Relaxed point defects in MgThGe3O9 (R-3)

Each is one defect in a periodic cell, named by the atoms that it adds and removes. Nearby atoms may have rearranged, and its site needn't be the most stable one. Unless it was free, the lattice is the bulk crystal's, which may come from another functional.

One O vacancy (Ge24Mg8O71Th8), relaxed in r2SCAN:
111
Lattice="9.9058 0 0 -4.9529 8.5787 0 19.8116 -11.4382 14.6987" pbc="T T T"
Ge 0.006 2.857 0.015
Ge 0.013 5.713 0.005
Ge 4.954 5.733 0
Ge 2.487 7.159 0.005
O 1.851 -0.005 1.049
O 6.787 0.006 1.048
O -0.907 6.984 1.047
O 4.036 1.593 1.051
O 8.984 1.593 1.069
O 1.572 2.689 1.072
O 6.5 2.695 1.053
O -0.595 4.289 1.106
O 4.293 4.299 1.079
O 1.581 5.875 1.069
O 6.51 5.882 1.054
O 4.052 7.014 1.059
Th 4.952 -0.01 2.524
Th 9.944 0.022 2.533
Th 2.487 4.287 2.51
Th 7.402 4.284 2.519
O 13.254 -2.687 3.917
O 5.936 -1.529 3.947
O 12.992 0.006 3.946
O 8.326 -2.713 3.973
O 10.842 -1.56 3.983
O 8.118 -0.014 3.989
O 5.861 1.619 3.972
O 10.815 1.76 3.966
O 8.392 2.749 4.017
O 3.422 2.755 3.992
O 5.606 4.269 3.995
Ge 14.964 -3.065 4.749
Ge 7.433 1.424 4.943
Ge 12.386 1.45 4.945
Ge 9.916 -2.847 4.951
Ge 7.422 -1.437 5.132
Ge 12.438 -1.448 5.124
Ge 4.968 2.869 5.145
Ge 9.874 2.848 5.248
O 14.03 -1.65 6.038
O 9.277 -4.231 6.122
O 16.406 -2.752 6.091
O 11.429 -2.726 6.104
O 9.042 -1.614 6.103
O 6.783 0.056 6.099
O 11.74 0.069 6.085
O 8.95 1.517 6.13
O 13.906 1.553 6.094
O 6.575 2.671 6.115
O 11.532 2.699 6.131
O 14.185 -4.279 6.182
Mg 14.85 -0.041 6.917
Mg 12.359 -4.285 6.973
Mg 17.359 -4.272 6.976
Mg 9.927 -0.029 6.966
Mg 14.856 -2.862 7.633
Mg 9.911 -2.864 7.733
Mg 7.426 1.414 7.733
Mg 12.393 1.428 7.734
O 13.243 -5.559 8.599
O 18.204 -5.54 8.582
O 10.871 -4.417 8.584
O 15.82 -4.408 8.584
O 13.04 -2.923 8.576
O 17.993 -2.92 8.584
O 10.777 -1.253 8.574
O 15.728 -1.257 8.567
O 8.398 -0.133 8.581
O 13.349 -0.135 8.564
O 10.562 1.37 8.582
O 15.507 1.374 8.579
Ge 12.393 -1.438 9.543
Ge 17.336 -1.434 9.549
Ge 14.862 -5.72 9.552
Ge 19.811 -5.724 9.558
Ge 12.39 -4.294 9.743
Ge 17.333 -4.291 9.744
Ge 9.911 -0.005 9.744
Ge 14.864 -0.006 9.726
O 14.225 -7.13 10.714
O 19.163 -7.131 10.703
O 16.398 -5.579 10.708
O 21.344 -5.573 10.715
O 13.967 -4.468 10.716
O 18.917 -4.464 10.709
O 11.745 -2.835 10.702
O 16.694 -2.832 10.708
O 13.926 -1.289 10.699
O 18.88 -1.295 10.705
O 11.5 -0.176 10.698
O 16.447 -0.17 10.7
Th 17.329 -7.156 12.171
Th 22.291 -7.143 12.17
Th 14.864 -2.859 12.167
Th 19.826 -2.867 12.169
O 20.73 -9.848 13.649
O 25.686 -9.835 13.624
O 23.203 -8.735 13.638
O 18.262 -5.579 13.646
O 23.211 -5.55 13.647
O 15.79 -4.454 13.629
O 20.742 -4.461 13.644
O 17.982 -2.865 13.628
O 22.928 -2.852 13.631
O 18.26 -8.726 13.655
O 20.462 -7.157 13.656
O 25.392 -7.145 13.654
Ge 22.295 -10.016 14.688
Ge 27.24 -10.005 14.693
Ge 24.76 -8.579 14.696
Ge 17.346 -4.297 14.69
